Tl2LiMnH6 (P-3m1)

Tl2LiMnH6 was modelled from Cs2LiMnH6 (P-3m1; itself a constructed crystal) by replacing Cs by Tl.

We optimised the atoms and lattice with plane-wave PBEsol in VASP, keeping the symmetry. For comparison we relaxed it with the machine-learned potential PET-OMat-S and r2SCAN+rVV10 (our DFT code).

Computing times, on virtual CPUs of a shared AMD EPYC server
Method | k-points | One run
PBEsol (VASP) | 7×7×7 | not given
r2SCAN+rVV10 (our DFT code) | 7×7×7 | 49 s on 2 CPUs
MS-B86bl (VASP) | 7×7×7 | not given
HSE06 (our DFT code) | 7×7×7 | 49 s on 6 CPUs
PET-OMat-S | n/a | under 1 s on 1 CPU
PBEsol+DMFT (w2dynamics) | 6×8×8 | not given
One run is the wall time to compute the 10-atom cell from scratch, at fixed geometry with those k-points, plus any analysis of its bands, orbitals and charges, which differs between methods. DMFT's k-points and times are for primitive cells, which can have fewer atoms, and one run covers its bands and all the iterations of its loop.

Spin-orbit coupling is left out of the properties listed below, though the crystal holds Tl. The formation energy's elemental references include antiferromagnetic fcc Mn. Bulk Tl2LiMnH6 was computed with parallel spins. At its relaxed geometry under PBEsol, the lower of two antiparallel starts ends within 15 meV per magnetic atom, so the true order is left open.

The crystal is trigonal (P-3m1). Its primitive cell in POSCAR format:
Tl2LiMnH6
1.0
5.1688 0 0
-2.5844 4.4763 0
0 0 5.0037
H Li Mn Tl
6 1 1 2
Direct
0.1472 0.8528 0.6963
0.8528 0.1472 0.3037
0.1472 0.2944 0.6963
0.8528 0.7056 0.3037
0.7056 0.8528 0.6963
0.2944 0.1472 0.3037
0 0 0
0 0 0.5
0.3333 0.6667 0.2515
0.6667 0.3333 0.7485

At 0 K, PBEsol finds it unstable, with imaginary vibration at the zone centre (down to 63i cm⁻¹). In PBEsol it is unstable against its elements.

Method | Band gap (eV) | Formation energy (eV/atom) | Spin moment per atom (μB) | Volume per atom (Å³)
PBEsol | 0.00 | 0.071 | 0.20 | 11.58
PET-OMat-S | n/a | 0.049 | n/a | 13.67
r2SCAN+rVV10 | 0.21 | 0.049 | 0.20 | 12.37

It has no band gap in PBEsol, and the states at the Fermi level are mainly Mn d. Dynamical mean-field theory (PBEsol+DMFT in w2dynamics; U = 6 eV and J = 0.76 eV on Mn d) describes the paramagnet at 600 K. Such results depend on U and J. The paramagnet is a metal whose carriers scatter strongly off the large moments of Mn, so no mass enhancement is given. It has unscreened d moments of up to 2.2 μB.